Relaxed crystal structures

ZrGeTe4 (Cmc21), relaxed in PBE:
{"group": "Cmc2_1", "cell": {"a": 4.028, "b": 17.225, "c": 11.132}, "sites": [["Zr", "4a", 0, 0.1572, 0], ["Ge", "4a", 0, 0.2705, 0.1904], ["Te", "4a", 0, 0.1262, 0.7264], ["Te", "4a", 0, 0.2246, 0.4253], ["Te", "4a", 0, 0.3924, 0.6859], ["Te", "4a", 0, 0.4686, 0.4678]]}

ZrGeTe (P4/nmm), relaxed in PBE:
{"group": "P4/nmm", "origin": 2, "cell": {"a": 3.886, "c": 8.746}, "sites": [["Ge", "2a", 0.75, 0.25, 0], ["Zr", "2c", 0.25, 0.25, 0.2463], ["Te", "2c", 0.25, 0.25, 0.6229]]}

Zr2TaTe2 (I4/mmm), relaxed in PBE:
{"group": "I4/mmm", "cell": {"a": 3.69, "c": 18.578}, "sites": [["Ta", "2a", 0, 0, 0], ["Zr", "4e", 0, 0, 0.4123], ["Te", "4e", 0, 0, 0.1614]]}

W4GeTe (Pmma), relaxed in PBE:
{"group": "Pmma", "cell": {"a": 4.54, "b": 4.539, "c": 11.171}, "sites": [["W", "2e", 0.25, 0, 0.0727], ["W", "2f", 0.25, 0.5, 0.9262], ["W", "2e", 0.25, 0, 0.7959], ["W", "2f", 0.25, 0.5, 0.2048], ["Te", "2e", 0.25, 0, 0.3651], ["Ge", "2f", 0.25, 0.5, 0.6492]]}

ZrIr5Te2 (I4/mmm), relaxed in PBE:
{"group": "I4/mmm", "cell": {"a": 3.979, "c": 21.358}, "sites": [["Zr", "2a", 0, 0, 0], ["Ir", "2b", 0, 0, 0.5], ["Ir", "8g", 0, 0.5, 0.092], ["Te", "4e", 0, 0, 0.325]]}

ZrIr5Te2 (I4/mmm), relaxed in PBE:
{"group": "I4/mmm", "cell": {"a": 4.016, "c": 20.508}, "sites": [["Zr", "2a", 0, 0, 0], ["Ir", "2b", 0, 0, 0.5], ["Ir", "8g", 0, 0.5, 0.0941], ["Te", "4e", 0, 0, 0.1793]]}

Zr2Ir7Te (I4/mmm), relaxed in PBE:
{"group": "I4/mmm", "cell": {"a": 3.979, "c": 45.308}, "sites": [["Zr", "4e", 0, 0, 0.0438], ["Zr", "4e", 0, 0, 0.1324], ["Ir", "4e", 0, 0, 0.4562], ["Ir", "4e", 0, 0, 0.3685], ["Ir", "4c", 0, 0.5, 0], ["Ir", "8g", 0, 0.5, 0.0876], ["Ir", "8g", 0, 0.5, 0.1748], ["Te", "4e", 0, 0, 0.286]]}

ZrTa8Te (P4/nmm), relaxed in PBE:
{"group": "P4/nmm", "origin": 2, "cell": {"a": 3.437, "c": 33.74}, "sites": [["Ta", "2c", 0.25, 0.25, 0.0235], ["Ta", "2c", 0.25, 0.25, 0.9294], ["Ta", "2c", 0.25, 0.25, 0.1178], ["Ta", "2c", 0.25, 0.25, 0.8353], ["Ta", "2c", 0.25, 0.25, 0.2116], ["Ta", "2c", 0.25, 0.25, 0.7413], ["Ta", "2c", 0.25, 0.25, 0.3061], ["Ta", "2c", 0.25, 0.25, 0.6481], ["Zr", "2c", 0.25, 0.25, 0.403], ["Te", "2c", 0.25, 0.25, 0.5508]]}

ZrIrGe (Pnma), relaxed in PBE:
{"group": "Pnma", "cell": {"a": 6.62, "b": 4.065, "c": 7.589}, "sites": [["Zr", "4c", 0.0207, 0.25, 0.6873], ["Ir", "4c", 0.1508, 0.25, 0.064], ["Ge", "4c", 0.7691, 0.25, 0.1181]]}

Zr2Ir7Ge (I4/mmm), relaxed in PBE:
{"group": "I4/mmm", "cell": {"a": 4.028, "c": 38.206}, "sites": [["Zr", "4e", 0, 0, 0.051], ["Zr", "4e", 0, 0, 0.1533], ["Ir", "4e", 0, 0, 0.4483], ["Ir", "4e", 0, 0, 0.3457], ["Ir", "4c", 0, 0.5, 0], ["Ir", "8g", 0, 0.5, 0.1031], ["Ir", "8g", 0, 0.5, 0.207], ["Ge", "4e", 0, 0, 0.2505]]}
